Relaxed structures from a DFT study of aniline adsorbed on Ge(100)-(2×1), with one OH and one H on each dimer, and every OH on the same side of the row

They can include metastable forms and reference structures, such as a clean host or a free molecule. Learned potentials proposed many of the starting structures, and made any amorphous part.

A slab (C6Ge56H31NO4), relaxed in r2SCAN+rVV10 with the first 32 atoms held:
98
Lattice="11.3135 0 0 0 11.3135 0 0 0 32" pbc="T T F"
H 3.679 0.85 5.012
H 9.329 0.845 5
H 4.81 1.982 5.005
H 10.466 1.981 5.005
H 0.845 3.673 5
H 6.507 3.678 5.011
H 1.98 4.81 5.005
H 7.639 4.811 5.005
H 3.673 6.502 5
H 9.335 6.507 5.012
H 4.809 7.638 5.005
H 10.467 7.639 5.005
H 0.85 9.335 5.012
H 6.502 9.33 5
H 1.982 10.467 5.005
H 7.637 10.466 5.005
Ge 2.828 0 5.94
Ge 8.485 0 5.94
Ge 0 2.828 5.94
Ge 5.657 2.828 5.94
Ge 2.828 5.657 5.94
Ge 8.485 5.657 5.94
Ge 0 8.485 5.94
Ge 5.657 8.485 5.94
Ge 1.414 1.414 7.354
Ge 7.071 1.414 7.354
Ge 4.243 4.243 7.354
Ge 9.899 4.243 7.354
Ge 1.414 7.071 7.354
Ge 7.071 7.071 7.354
Ge 4.243 9.899 7.354
Ge 9.899 9.899 7.354
Ge 11.296 0.024 8.761
Ge 2.806 2.845 8.761
Ge 8.511 2.817 8.761
Ge 0.012 5.63 8.759
Ge 5.638 5.681 8.761
Ge 2.857 8.472 8.759
Ge 8.456 8.507 8.758
Ge 5.667 11.29 8.761
Ge 4.229 1.403 10.101
Ge 7.083 4.26 10.095
Ge 9.88 7.059 10.083
Ge 1.434 9.917 10.091
Ge 9.907 1.425 10.249
Ge 1.403 4.23 10.248
Ge 7.057 9.894 10.25
Ge 4.248 7.076 10.251
Ge 5.686 2.806 11.426
Ge 0.024 8.46 11.397
Ge 2.818 0.013 11.515
Ge 8.47 5.677 11.503
Ge 8.48 0.006 11.674
Ge 11.312 2.829 11.736
Ge 2.822 5.653 11.676
Ge 5.651 8.485 11.733
Ge 4.328 4.159 12.927
Ge 9.989 9.815 12.891
Ge 7.008 1.479 13.002
Ge 9.82 4.325 13.032
Ge 1.333 7.13 12.973
Ge 4.167 9.967 13.049
Ge 1.471 1.356 13.1
Ge 7.135 7.027 13.09
Ge 3.438 2.317 14.249
Ge 6.163 5.09 14.246
Ge 9.076 8.019 14.248
Ge 2.277 8.977 14.247
Ge 0.484 10.732 14.247
Ge 5.176 0.501 14.292
Ge 7.965 3.334 14.28
Ge 10.802 6.188 14.271
H 5.575 0.179 15.738
H 8.311 2.962 15.731
H 11.201 5.839 15.715
H 2.547 8.535 15.689
O 3.249 3.067 15.89
O 5.585 5.485 15.922
O 8.887 8.783 15.851
O 11.243 11.07 15.921
H 10.501 10.483 16.13
H 4.89 4.858 16.172
H 8.173 8.356 16.391
H 2.926 2.437 16.543
H 4.37 8.063 16.799
H 6.386 6.911 17.066
C 4.78 8.872 17.394
H 2.972 10.02 17.396
N 6.907 7.691 17.466
C 4.002 9.971 17.733
C 6.101 8.784 17.835
H 7.504 7.37 18.216
C 4.528 10.998 18.509
C 6.634 9.824 18.601
H 3.915 0.533 18.784
H 7.668 9.771 18.926
C 5.849 10.917 18.936
H 6.276 0.399 19.536

A slab (C6Ge56H31NO4), relaxed in r2SCAN+rVV10 with the first 32 atoms held:
98
Lattice="11.3135 0 0 0 11.3135 0 0 0 32" pbc="T T F"
H 3.679 0.85 5.012
H 9.329 0.845 5
H 4.81 1.982 5.005
H 10.466 1.981 5.005
H 0.845 3.673 5
H 6.507 3.678 5.011
H 1.98 4.81 5.005
H 7.639 4.811 5.005
H 3.673 6.502 5
H 9.335 6.507 5.012
H 4.809 7.638 5.005
H 10.467 7.639 5.005
H 0.85 9.335 5.012
H 6.502 9.33 5
H 1.982 10.467 5.005
H 7.637 10.466 5.005
Ge 2.828 0 5.94
Ge 8.485 0 5.94
Ge 0 2.828 5.94
Ge 5.657 2.828 5.94
Ge 2.828 5.657 5.94
Ge 8.485 5.657 5.94
Ge 0 8.485 5.94
Ge 5.657 8.485 5.94
Ge 1.414 1.414 7.354
Ge 7.071 1.414 7.354
Ge 4.243 4.243 7.354
Ge 9.899 4.243 7.354
Ge 1.414 7.071 7.354
Ge 7.071 7.071 7.354
Ge 4.243 9.899 7.354
Ge 9.899 9.899 7.354
Ge 11.292 0.016 8.761
Ge 8.498 2.801 8.76
Ge 2.811 2.851 8.76
Ge 0.029 5.643 8.759
Ge 5.631 5.677 8.759
Ge 2.841 8.459 8.761
Ge 8.468 8.508 8.761
Ge 5.684 11.301 8.761
Ge 4.258 1.431 10.094
Ge 7.056 4.231 10.087
Ge 9.921 7.088 10.091
Ge 1.403 9.887 10.098
Ge 9.891 1.402 10.248
Ge 1.423 4.248 10.25
Ge 7.08 9.908 10.249
Ge 4.232 7.063 10.25
Ge 8.517 5.63 11.403
Ge 2.863 11.287 11.423
Ge 5.644 2.848 11.504
Ge 11.306 8.497 11.512
Ge 11.311 2.825 11.676
Ge 2.827 5.655 11.733
Ge 5.657 8.487 11.676
Ge 8.487 11.311 11.734
Ge 1.505 1.328 12.921
Ge 7.168 6.986 12.897
Ge 6.995 1.493 13.028
Ge 9.828 4.301 12.982
Ge 1.343 7.139 13.044
Ge 4.184 9.962 13.003
Ge 4.31 4.198 13.095
Ge 9.96 9.839 13.098
Ge 3.338 2.254 14.242
Ge 6.258 5.185 14.248
Ge 0.612 10.803 14.244
Ge 5.142 0.503 14.279
Ge 7.98 3.352 14.27
Ge 10.778 6.15 14.257
Ge 8.978 7.903 14.253
Ge 2.35 8.987 14.29
H 5.487 0.134 15.73
H 8.373 3.002 15.715
H 11.077 5.721 15.699
H 2.742 8.662 15.737
O 0.421 0.247 15.882
O 2.751 2.629 15.92
O 6.077 5.939 15.857
O 8.423 8.253 15.923
H 7.688 7.66 16.141
H 2.052 2.001 16.157
H 5.435 5.439 16.424
H 0.059 10.947 16.53
H 1.726 5.144 16.798
H 3.694 3.909 17.1
C 2.147 5.918 17.431
H 0.381 7.128 17.428
N 4.235 4.669 17.511
C 1.399 7.032 17.788
C 3.452 5.771 17.904
H 4.833 4.325 18.249
C 1.94 8.014 18.611
C 4 6.764 18.719
H 1.35 8.877 18.894
H 5.022 6.665 19.067
C 3.245 7.873 19.07
H 3.682 8.634 19.706

A slab (C6Ge56H31NO4), relaxed in r2SCAN+rVV10 with the first 32 atoms held:
98
Lattice="11.3135 0 0 0 11.3135 0 0 0 32" pbc="T T F"
H 3.679 0.85 5.012
H 9.329 0.845 5
H 4.81 1.982 5.005
H 10.466 1.981 5.005
H 0.845 3.673 5
H 6.507 3.678 5.011
H 1.98 4.81 5.005
H 7.639 4.811 5.005
H 3.673 6.502 5
H 9.335 6.507 5.012
H 4.809 7.638 5.005
H 10.467 7.639 5.005
H 0.85 9.335 5.012
H 6.502 9.33 5
H 1.982 10.467 5.005
H 7.637 10.466 5.005
Ge 2.828 0 5.94
Ge 8.485 0 5.94
Ge 0 2.828 5.94
Ge 5.657 2.828 5.94
Ge 2.828 5.657 5.94
Ge 8.485 5.657 5.94
Ge 0 8.485 5.94
Ge 5.657 8.485 5.94
Ge 1.414 1.414 7.354
Ge 7.071 1.414 7.354
Ge 4.243 4.243 7.354
Ge 9.899 4.243 7.354
Ge 1.414 7.071 7.354
Ge 7.071 7.071 7.354
Ge 4.243 9.899 7.354
Ge 9.899 9.899 7.354
Ge 11.294 0.024 8.761
Ge 2.804 2.849 8.759
Ge 8.511 2.821 8.761
Ge 0.009 5.63 8.761
Ge 5.638 5.68 8.763
Ge 2.86 8.471 8.758
Ge 8.463 8.502 8.761
Ge 5.669 11.284 8.759
Ge 4.228 1.401 10.087
Ge 7.09 4.265 10.1
Ge 9.885 7.058 10.097
Ge 1.434 9.913 10.085
Ge 9.905 1.428 10.248
Ge 1.403 4.236 10.249
Ge 7.058 9.884 10.248
Ge 4.249 7.078 10.253
Ge 5.691 2.794 11.409
Ge 0.045 8.45 11.407
Ge 2.812 0.018 11.499
Ge 8.466 5.686 11.526
Ge 11.31 2.836 11.735
Ge 2.818 5.661 11.681
Ge 5.655 8.479 11.741
Ge 8.485 11.308 11.663
Ge 4.33 4.151 12.896
Ge 9.998 9.808 12.877
Ge 7.012 1.465 12.986
Ge 9.827 4.331 13.044
Ge 1.345 7.134 13.014
Ge 4.155 9.971 13.025
Ge 1.46 1.351 13.089
Ge 7.121 7.021 13.134
Ge 3.425 2.324 14.221
Ge 6.152 5.045 14.248
Ge 5.159 0.508 14.265
Ge 7.969 3.313 14.258
Ge 10.801 6.191 14.306
Ge 9.083 8.031 14.255
Ge 2.297 8.997 14.28
Ge 0.477 10.735 14.253
H 5.53 0.174 15.72
H 8.294 2.895 15.703
H 11.214 5.839 15.744
H 2.66 8.618 15.726
O 8.934 8.96 15.787
O 3.243 3.101 15.853
O 5.556 5.281 15.944
O 11.203 11.109 15.903
H 4.795 4.697 16.091
H 10.471 10.504 16.111
H 2.87 2.505 16.511
H 8.547 8.465 16.525
H 7.336 5.158 16.887
N 8.283 5.487 17.041
H 8.95 4.748 17.201
H 6.356 7.2 17.56
C 8.391 6.585 17.879
C 7.295 7.447 18.044
H 10.457 6.253 18.379
C 9.602 6.908 18.505
C 7.42 8.597 18.814
H 6.563 9.251 18.927
C 9.711 8.061 19.267
C 8.626 8.917 19.428
H 10.658 8.296 19.738
H 8.719 9.818 20.019

A slab (C6Ge56H31NO4), relaxed in r2SCAN+rVV10 with the first 32 atoms held:
98
Lattice="11.3135 0 0 0 11.3135 0 0 0 32" pbc="T T F"
H 3.679 0.85 5.012
H 9.329 0.845 5
H 4.81 1.982 5.005
H 10.466 1.981 5.005
H 0.845 3.673 5
H 6.507 3.678 5.011
H 1.98 4.81 5.005
H 7.639 4.811 5.005
H 3.673 6.502 5
H 9.335 6.507 5.012
H 4.809 7.638 5.005
H 10.467 7.639 5.005
H 0.85 9.335 5.012
H 6.502 9.33 5
H 1.982 10.467 5.005
H 7.637 10.466 5.005
Ge 2.828 0 5.94
Ge 8.485 0 5.94
Ge 0 2.828 5.94
Ge 5.657 2.828 5.94
Ge 2.828 5.657 5.94
Ge 8.485 5.657 5.94
Ge 0 8.485 5.94
Ge 5.657 8.485 5.94
Ge 1.414 1.414 7.354
Ge 7.071 1.414 7.354
Ge 4.243 4.243 7.354
Ge 9.899 4.243 7.354
Ge 1.414 7.071 7.354
Ge 7.071 7.071 7.354
Ge 4.243 9.899 7.354
Ge 9.899 9.899 7.354
Ge 11.29 0.017 8.762
Ge 8.497 2.801 8.759
Ge 2.809 2.852 8.76
Ge 0.028 5.644 8.759
Ge 5.628 5.679 8.758
Ge 2.838 8.462 8.761
Ge 8.467 8.51 8.761
Ge 5.682 11.303 8.761
Ge 4.255 1.432 10.094
Ge 7.051 4.231 10.082
Ge 9.92 7.09 10.091
Ge 1.401 9.889 10.101
Ge 9.888 1.402 10.248
Ge 4.228 7.066 10.25
Ge 7.079 9.91 10.249
Ge 1.42 4.248 10.25
Ge 8.509 5.632 11.396
Ge 2.857 11.293 11.426
Ge 5.642 2.849 11.502
Ge 11.304 8.498 11.515
Ge 8.484 0.001 11.736
Ge 11.307 2.825 11.676
Ge 2.822 5.657 11.733
Ge 5.652 8.492 11.673
Ge 1.5 1.331 12.928
Ge 7.161 6.987 12.889
Ge 6.992 1.497 13.031
Ge 9.818 4.302 12.972
Ge 1.339 7.139 13.05
Ge 4.18 9.965 13.001
Ge 4.307 4.2 13.089
Ge 9.957 9.842 13.1
Ge 3.335 2.263 14.245
Ge 6.248 5.191 14.246
Ge 10.761 6.15 14.247
Ge 8.969 7.905 14.246
Ge 5.136 0.506 14.28
Ge 7.974 3.36 14.271
Ge 2.349 8.987 14.291
Ge 0.611 10.802 14.25
H 5.483 0.134 15.731
H 8.373 3.012 15.714
H 11.026 5.708 15.689
H 2.751 8.666 15.736
O 6.06 5.956 15.849
O 0.423 0.238 15.892
O 2.756 2.662 15.921
O 8.414 8.241 15.919
H 7.671 7.653 16.127
H 2.062 2.035 16.172
H 5.337 5.539 16.384
H 0.112 10.917 16.547
H 1.522 5.263 16.794
H 3.538 4.109 17.057
C 1.936 6.075 17.383
H 0.129 7.225 17.384
N 4.061 4.889 17.455
C 1.16 7.177 17.718
C 3.258 5.987 17.82
H 4.656 4.569 18.207
C 1.691 8.207 18.486
C 3.796 7.03 18.577
H 1.081 9.058 18.76
H 4.831 6.978 18.898
C 3.014 8.126 18.909
H 3.444 8.923 19.504
